Relaxed structures from a DFT study of gaseous SiFI3; name: fluorotriiodosilane

They can include metastable forms and fragments. An ion may have rearranged or come apart. Learned potentials proposed many of the starting structures.

The neutral form of SiFI3 (1 F, 3 I and 1 Si atoms, singlet), relaxed in ωB97X-D3(BJ):
5
pbc="F F F"
Si 0.03 -0.122 0.007
F 0.408 -1.664 0.095
I 0.145 0.537 -2.288
I 1.604 1.102 1.326
I -2.187 0.147 0.86

The cation of SiFI3 (1 F, 3 I and 1 Si atoms, charge +1, doublet), relaxed in ωB97X-D3(BJ):
5
pbc="F F F"
Si 0.203 -0.21 0.123
F 0.305 -1.772 0.056
I -0.274 0.69 -2.086
I 1.865 0.832 1.377
I -2.1 0.46 0.53

The anion of SiFI3 (1 F, 3 I and 1 Si atoms, charge -1, doublet), relaxed in ωB97X-D3(BJ):
5
pbc="F F F"
Si -0.049 0.102 0.184
F 0.345 -1.469 0.151
I 0.127 0.693 -2.254
I 2.198 0.936 1.277
I -2.622 -0.262 0.643
